Relaxed structures: Fm-3m PbF2(110) on P21/c As2S3(010)

2 cells of PbF2(110) on 1 of As2S3(010), with [1-10] along [100]; the film is strained by +2.2% and −2.7% in the plane and +0.4% along its normal. The learned potential PET-MAD placed the film on the substrate, for up to three pairs of terminations. DFT then relaxed up to 6 Å on each side of the interface, with the rest of the substrate held and the rest of the film rigid, and the same atoms of each slab alone.

The interface (16 As, 36 F, 18 Pb and 24 S atoms), relaxed in r2SCAN+rVV10:
94
Lattice="4.2578 0 0 -0.0884 11.4716 0 0 0 50.4" pbc="T T F"
S 0.158 4.653 7.247
S 0.107 9.723 7.152
As 1.598 11.314 7.828
As 1.663 3.079 7.928
S 2.47 7.175 8.152
S 0.378 1.438 8.874
As 3.75 8.818 9.13
As 3.77 5.612 9.188
S 2.23 10.385 9.777
S 2.284 4.006 9.902
S 2.025 7.484 11.959
S 2.08 1.14 12.139
As 0.55 5.888 12.689
As 0.57 2.692 12.813
S 3.926 10.07 12.957
S 1.842 4.334 13.792
As 2.655 8.428 13.936
As 2.724 0.152 14.059
S 4.164 6.875 14.61
S 4.198 1.748 14.79
S -0.028 9.724 16.764
S 0.005 4.596 16.944
As 1.446 11.32 17.494
As 1.515 3.043 17.618
S 2.328 7.137 17.761
S 0.243 1.402 18.597
As 3.599 8.779 18.74
As 3.619 5.584 18.864
S 2.09 10.332 19.415
S 2.145 3.988 19.594
S 1.886 7.514 21.668
S 1.95 1.116 21.779
As 0.42 2.666 22.407
As 0.403 5.913 22.359
S 3.779 10.059 22.819
S 1.701 4.321 23.4
As 2.461 8.392 23.695
As 2.526 0.225 23.774
S 4.006 6.827 24.326
S 4.058 1.796 24.41
F 2.642 8.712 26.599
Pb 0.4 10.105 26.644
Pb 0.404 4.357 26.675
F 2.623 11.462 26.674
F 2.392 3.002 26.802
F 2.387 5.714 26.788
F 0.47 0.003 28.534
F 0.412 8.731 28.514
Pb 2.55 1.499 28.587
F 0.373 2.948 28.613
F 0.345 5.787 28.606
Pb 2.51 7.23 28.561
F 2.583 0.024 30.798
F 2.524 2.957 30.769
Pb 0.396 4.368 30.779
F 2.518 5.782 30.755
F 2.503 8.705 30.794
Pb 0.365 10.098 30.789
F 0.437 0.074 32.828
Pb 2.558 1.499 32.827
F 0.422 2.923 32.826
F 0.393 5.81 32.828
Pb 2.514 7.235 32.827
F 0.378 8.659 32.826
F 2.573 0.055 34.918
F 2.544 2.942 34.919
Pb 0.407 4.367 34.918
F 2.529 5.791 34.918
F 2.5 8.678 34.919
Pb 0.363 10.102 34.918
F 0.437 0.074 37.01
Pb 2.558 1.499 37.01
F 0.422 2.923 37.009
F 0.393 5.81 37.01
Pb 2.514 7.235 37.01
F 0.378 8.659 37.009
F 2.579 0.034 39.064
F 2.546 2.961 39.067
Pb 0.403 4.367 39.064
F 2.535 5.77 39.064
F 2.502 8.697 39.067
Pb 0.358 10.103 39.064
F 0.433 0.015 41.312
Pb 2.551 1.499 41.311
F 0.415 2.986 41.319
F 0.389 5.75 41.312
Pb 2.506 7.235 41.311
F 0.371 8.722 41.319
F 2.546 5.716 43.137
F 2.501 11.452 43.137
F 2.555 3.007 43.152
Pb 0.359 4.366 43.21
F 2.511 8.742 43.152
Pb 0.315 10.102 43.21

The strained slab of Fm-3m PbF2(110) alone (36 F and 18 Pb atoms), relaxed in r2SCAN+rVV10:
54
Lattice="4.2578 0 0 -0.0884 11.4716 0 0 0 30.24" pbc="T T F"
F 2.558 3.011 6.929
Pb 0.364 4.366 6.859
F 2.547 5.715 6.933
F 2.517 8.748 6.928
Pb 0.315 10.104 6.858
F 2.504 11.452 6.931
F 0.434 0.015 8.735
Pb 2.554 1.499 8.748
F 0.415 2.984 8.733
F 0.388 5.751 8.734
Pb 2.509 7.234 8.747
F 0.37 8.72 8.733
F 2.58 0.032 10.989
F 2.545 2.966 10.988
Pb 0.407 4.368 10.988
F 2.536 5.77 10.988
F 2.502 8.701 10.987
Pb 0.363 10.103 10.988
F 0.44 0.076 13.03
Pb 2.561 1.5 13.029
F 0.425 2.924 13.028
F 0.396 5.812 13.03
Pb 2.517 7.236 13.029
F 0.381 8.66 13.028
F 2.576 0.056 15.12
F 2.547 2.944 15.121
Pb 0.41 4.368 15.12
F 2.532 5.792 15.12
F 2.502 8.68 15.121
Pb 0.366 10.104 15.12
F 0.44 0.076 17.212
Pb 2.561 1.5 17.212
F 0.425 2.924 17.211
F 0.396 5.812 17.212
Pb 2.517 7.236 17.212
F 0.381 8.66 17.211
F 2.582 0.035 19.266
F 2.549 2.963 19.269
Pb 0.406 4.369 19.266
F 2.538 5.771 19.266
F 2.505 8.699 19.269
Pb 0.361 10.105 19.266
F 0.436 0.016 21.514
Pb 2.554 1.5 21.513
F 0.418 2.988 21.521
F 0.392 5.752 21.514
Pb 2.509 7.236 21.513
F 0.374 8.724 21.521
F 2.549 5.717 23.339
F 2.504 11.453 23.339
F 2.558 3.008 23.354
Pb 0.362 4.368 23.412
F 2.514 8.744 23.354
Pb 0.318 10.104 23.412
